Relaxed structures from a DFT study of these cases:
- the reaction Ni* + H(Me2amd)(g) → Ni(Me2amd)* + H* (on O) (Me2amd = N,N'-dimethylacetamidinate) at a top Ni atom (originally bonded to 5 O) on bare NiO(100)
- a top Ni atom (originally bonded to 5 O) carrying 1 Me2amd (the surface has 1 H on its O atoms; Me2amd = N,N'-dimethylacetamidinate) on bare NiO(100)

They can include metastable forms and reference structures, such as a clean host or a free molecule. Learned potentials proposed many of the starting structures, and made any amorphous part.

A slab (C4H10N2Ni80O80), relaxed in r2SCAN+rVV10 with the first 64 atoms held:
176
Lattice="11.7531 0 0 2.9383 11.7208 0 0 0 27.5" pbc="T T F"
O 0 0.001 6
O 2.938 0.001 6
O 5.876 0.001 6
O 8.815 0.001 6
Ni 1.469 1.471 6.013
Ni 4.407 1.471 6.012
Ni 7.346 1.471 6.012
Ni 10.284 1.471 6.012
O 2.938 2.932 6
O 5.876 2.932 6
O 8.815 2.932 6
O 11.753 2.932 6
Ni 1.469 4.401 6.013
Ni 4.407 4.401 6.013
Ni 7.346 4.401 6.013
Ni 10.284 4.401 6.013
O 2.938 5.862 6
O 5.876 5.862 6
O 8.815 5.862 6
O 11.753 5.862 6
Ni 4.407 7.331 6.013
Ni 7.346 7.331 6.013
Ni 10.284 7.331 6.013
Ni 13.222 7.331 6.013
O 2.938 8.792 6
O 5.877 8.792 6
O 8.815 8.792 6
O 11.753 8.792 6
Ni 4.407 10.261 6.013
Ni 7.346 10.261 6.013
Ni 10.284 10.261 6.013
Ni 13.222 10.261 6.013
Ni 2.938 2.915 8.049
Ni 5.877 2.915 8.049
Ni 8.815 2.915 8.049
Ni 11.753 2.915 8.049
Ni 2.938 5.845 8.049
Ni 5.877 5.845 8.049
Ni 8.815 5.845 8.049
Ni 11.753 5.845 8.049
Ni 2.938 8.775 8.049
Ni 5.877 8.775 8.049
Ni 8.815 8.775 8.049
Ni 11.753 8.775 8.049
Ni 2.938 11.705 8.049
Ni 5.876 11.705 8.049
Ni 8.815 11.705 8.049
Ni 11.753 11.705 8.049
O 1.469 1.448 8.062
O 4.407 1.448 8.061
O 7.346 1.448 8.061
O 10.284 1.448 8.062
O 1.469 4.378 8.062
O 4.407 4.378 8.062
O 7.346 4.378 8.062
O 10.284 4.378 8.062
O 4.407 7.308 8.062
O 7.346 7.308 8.062
O 10.284 7.308 8.062
O 13.222 7.308 8.062
O 4.407 10.238 8.062
O 7.346 10.238 8.062
O 10.284 10.238 8.062
O 13.222 10.238 8.062
Ni 1.468 1.439 10.132
Ni 4.405 1.441 10.128
Ni 7.345 1.443 10.127
Ni 10.287 1.44 10.132
O 2.938 2.907 10.13
O 5.876 2.909 10.128
O 8.816 2.905 10.129
O 11.754 2.904 10.129
Ni 1.47 4.372 10.129
Ni 4.406 4.373 10.131
Ni 7.345 4.372 10.129
Ni 10.284 4.37 10.127
O 2.938 5.84 10.133
O 5.874 5.837 10.132
O 8.815 5.835 10.126
O 11.754 5.839 10.13
Ni 4.409 7.3 10.141
Ni 7.346 7.301 10.127
Ni 10.284 7.302 10.128
Ni 13.222 7.301 10.131
O 2.939 8.769 10.145
O 5.874 8.765 10.127
O 8.817 8.766 10.126
O 11.757 8.77 10.133
Ni 4.408 10.234 10.145
Ni 7.345 10.233 10.126
Ni 10.283 10.233 10.127
Ni 13.224 10.232 10.138
O 2.935 11.694 10.139
O 5.871 11.696 10.133
O 8.817 11.7 10.126
O 11.758 11.695 10.133
O 1.467 1.437 12.201
O 4.407 1.442 12.191
O 7.346 1.438 12.195
O 10.28 1.433 12.198
Ni 2.937 2.9 12.21
Ni 5.875 2.902 12.208
Ni 8.813 2.898 12.209
Ni 11.752 2.895 12.21
O 1.463 4.367 12.194
O 4.407 4.366 12.199
O 7.347 4.363 12.194
O 10.283 4.361 12.194
Ni 2.942 5.833 12.222
Ni 5.876 5.832 12.216
Ni 8.815 5.824 12.206
Ni 11.748 5.822 12.202
O 4.399 7.295 12.24
O 7.358 7.286 12.182
O 10.286 7.293 12.193
O 13.23 7.314 12.206
Ni 2.957 8.748 12.203
Ni 5.878 8.759 12.202
Ni 8.814 8.76 12.203
Ni 11.748 8.762 12.216
O 7.357 10.236 12.182
O 10.284 10.232 12.193
O 13.235 10.205 12.229
Ni 2.942 11.68 12.236
Ni 5.872 11.683 12.215
Ni 8.813 11.696 12.206
Ni 11.75 11.692 12.206
O 4.388 10.211 12.252
Ni 1.469 1.416 14.246
Ni 4.41 1.425 14.241
Ni 7.333 1.427 14.246
Ni 10.281 1.431 14.247
Ni 1.468 4.334 14.242
Ni 7.348 4.342 14.246
Ni 10.275 4.336 14.244
Ni 4.406 4.352 14.245
Ni 13.136 7.213 14.233
Ni 7.359 7.273 14.231
Ni 10.259 7.274 14.243
O 5.953 8.741 14.185
Ni 7.351 10.209 14.23
Ni 10.259 10.21 14.243
O 5.908 11.71 14.237
O 2.939 2.889 14.261
O 5.873 2.888 14.26
O 8.811 2.884 14.262
O 11.754 2.887 14.262
O 2.911 5.806 14.252
O 5.904 5.786 14.256
O 8.817 5.807 14.26
O 11.725 5.796 14.254
O 8.817 8.746 14.252
O 11.713 8.745 14.266
Ni 13.144 10.28 14.276
O 8.815 11.683 14.259
O 11.725 11.695 14.259
O 14.666 11.704 14.272
Ni 4.498 7.274 14.382
O 2.735 8.767 14.426
Ni 4.471 10.236 14.41
H 3.037 8.537 15.342
N 4.291 7.682 16.368
N 4.558 9.987 16.385
H 1.401 0.316 16.58
H 3.66 5.721 16.561
C 4.63 8.82 17.003
C 4.222 6.453 17.145
C 4.791 11.208 17.133
H 5.858 11.442 17.249
H 5.213 6.023 17.346
H 3.704 6.576 18.101
H 4.329 11.198 18.125
C 5.063 8.759 18.449
H 5.56 7.817 18.665
H 5.745 9.572 18.686
H 4.205 8.839 19.123

A slab (C4H10N2Ni80O80), relaxed in r2SCAN+rVV10 with the first 64 atoms held:
176
Lattice="11.7531 0 0 2.9383 11.7208 0 0 0 27.5" pbc="T T F"
O 0 0.001 6
O 2.938 0.001 6
O 5.876 0.001 6
O 8.815 0.001 6
Ni 1.469 1.471 6.013
Ni 4.407 1.471 6.012
Ni 7.346 1.471 6.012
Ni 10.284 1.471 6.012
O 2.938 2.932 6
O 5.876 2.932 6
O 8.815 2.932 6
O 11.753 2.932 6
Ni 1.469 4.401 6.013
Ni 4.407 4.401 6.013
Ni 7.346 4.401 6.013
Ni 10.284 4.401 6.013
O 2.938 5.862 6
O 5.876 5.862 6
O 8.815 5.862 6
O 11.753 5.862 6
Ni 4.407 7.331 6.013
Ni 7.346 7.331 6.013
Ni 10.284 7.331 6.013
Ni 13.222 7.331 6.013
O 2.938 8.792 6
O 5.877 8.792 6
O 8.815 8.792 6
O 11.753 8.792 6
Ni 4.407 10.261 6.013
Ni 7.346 10.261 6.013
Ni 10.284 10.261 6.013
Ni 13.222 10.261 6.013
Ni 2.938 2.915 8.049
Ni 5.877 2.915 8.049
Ni 8.815 2.915 8.049
Ni 11.753 2.915 8.049
Ni 2.938 5.845 8.049
Ni 5.877 5.845 8.049
Ni 8.815 5.845 8.049
Ni 11.753 5.845 8.049
Ni 2.938 8.775 8.049
Ni 5.877 8.775 8.049
Ni 8.815 8.775 8.049
Ni 11.753 8.775 8.049
Ni 2.938 11.705 8.049
Ni 5.876 11.705 8.049
Ni 8.815 11.705 8.049
Ni 11.753 11.705 8.049
O 1.469 1.448 8.062
O 4.407 1.448 8.061
O 7.346 1.448 8.061
O 10.284 1.448 8.062
O 1.469 4.378 8.062
O 4.407 4.378 8.062
O 7.346 4.378 8.062
O 10.284 4.378 8.062
O 4.407 7.308 8.062
O 7.346 7.308 8.062
O 10.284 7.308 8.062
O 13.222 7.308 8.062
O 4.407 10.238 8.062
O 7.346 10.238 8.062
O 10.284 10.238 8.062
O 13.222 10.238 8.062
Ni 1.469 1.439 10.133
Ni 4.405 1.442 10.129
Ni 7.345 1.444 10.126
Ni 10.287 1.44 10.129
O 2.937 2.907 10.13
O 5.875 2.907 10.129
O 8.816 2.905 10.127
O 11.754 2.905 10.13
Ni 1.471 4.372 10.132
Ni 4.404 4.373 10.131
Ni 7.344 4.372 10.128
Ni 10.285 4.37 10.128
O 2.935 5.842 10.136
O 5.872 5.837 10.133
O 8.818 5.834 10.125
O 11.756 5.838 10.133
Ni 4.407 7.3 10.145
Ni 7.346 7.301 10.126
Ni 10.284 7.301 10.128
Ni 13.223 7.301 10.137
O 2.939 8.769 10.146
O 5.872 8.766 10.127
O 8.818 8.767 10.127
O 11.758 8.765 10.132
Ni 4.41 10.235 10.142
Ni 7.345 10.233 10.126
Ni 10.284 10.231 10.127
Ni 13.223 10.232 10.132
O 2.938 11.694 10.136
O 5.874 11.696 10.134
O 8.816 11.699 10.126
O 11.754 11.694 10.129
O 1.469 1.434 12.202
O 4.407 1.439 12.194
O 7.345 1.438 12.193
O 10.28 1.432 12.194
Ni 2.937 2.898 12.212
Ni 5.874 2.902 12.207
Ni 8.814 2.897 12.207
Ni 11.752 2.893 12.21
O 1.462 4.365 12.198
O 4.404 4.363 12.198
O 7.348 4.362 12.189
O 10.285 4.361 12.195
Ni 2.941 5.833 12.231
Ni 5.872 5.834 12.211
Ni 8.815 5.823 12.206
Ni 11.751 5.823 12.208
O 7.359 7.287 12.18
O 10.286 7.29 12.194
O 13.234 7.317 12.225
Ni 2.956 8.761 12.203
Ni 5.877 8.755 12.202
Ni 8.814 8.758 12.202
Ni 11.748 8.756 12.217
O 4.398 10.216 12.243
O 7.357 10.236 12.183
O 10.285 10.229 12.193
O 13.23 10.209 12.209
Ni 2.944 11.68 12.227
Ni 5.876 11.685 12.219
Ni 8.814 11.695 12.205
Ni 11.747 11.694 12.2
O 4.388 7.301 12.25
Ni 1.469 1.409 14.247
Ni 4.411 1.422 14.245
Ni 7.334 1.426 14.243
Ni 10.281 1.424 14.243
Ni 1.469 4.325 14.246
Ni 4.406 4.347 14.243
Ni 7.347 4.34 14.241
Ni 10.275 4.333 14.246
O 5.91 5.782 14.234
Ni 7.351 7.271 14.232
Ni 10.26 7.27 14.244
O 5.954 8.746 14.185
Ni 7.36 10.207 14.231
Ni 10.258 10.207 14.242
Ni 13.132 10.267 14.24
O 2.939 2.878 14.262
O 5.875 2.885 14.258
O 8.812 2.882 14.26
O 11.75 2.877 14.263
O 2.913 5.786 14.266
O 8.817 5.807 14.26
O 11.724 5.793 14.259
Ni 13.147 7.2 14.268
O 8.817 8.741 14.251
O 11.713 8.746 14.267
O 5.904 11.702 14.257
O 8.817 11.682 14.259
O 11.725 11.694 14.253
O 14.663 11.682 14.259
Ni 4.472 7.26 14.406
O 2.735 8.723 14.425
Ni 4.498 10.221 14.389
H 3.032 8.943 15.342
N 4.553 7.506 16.382
N 4.3 9.814 16.372
H 0.748 0.059 16.569
H 4.327 5.456 16.562
C 4.626 8.671 17.004
C 4.77 6.282 17.128
C 4.241 11.042 17.152
H 5.834 6.045 17.263
H 5.235 11.462 17.357
H 4.289 6.287 18.111
H 3.719 10.921 18.107
C 5.047 8.725 18.455
H 5.707 7.898 18.701
H 5.563 9.656 18.674
H 4.18 8.667 19.12
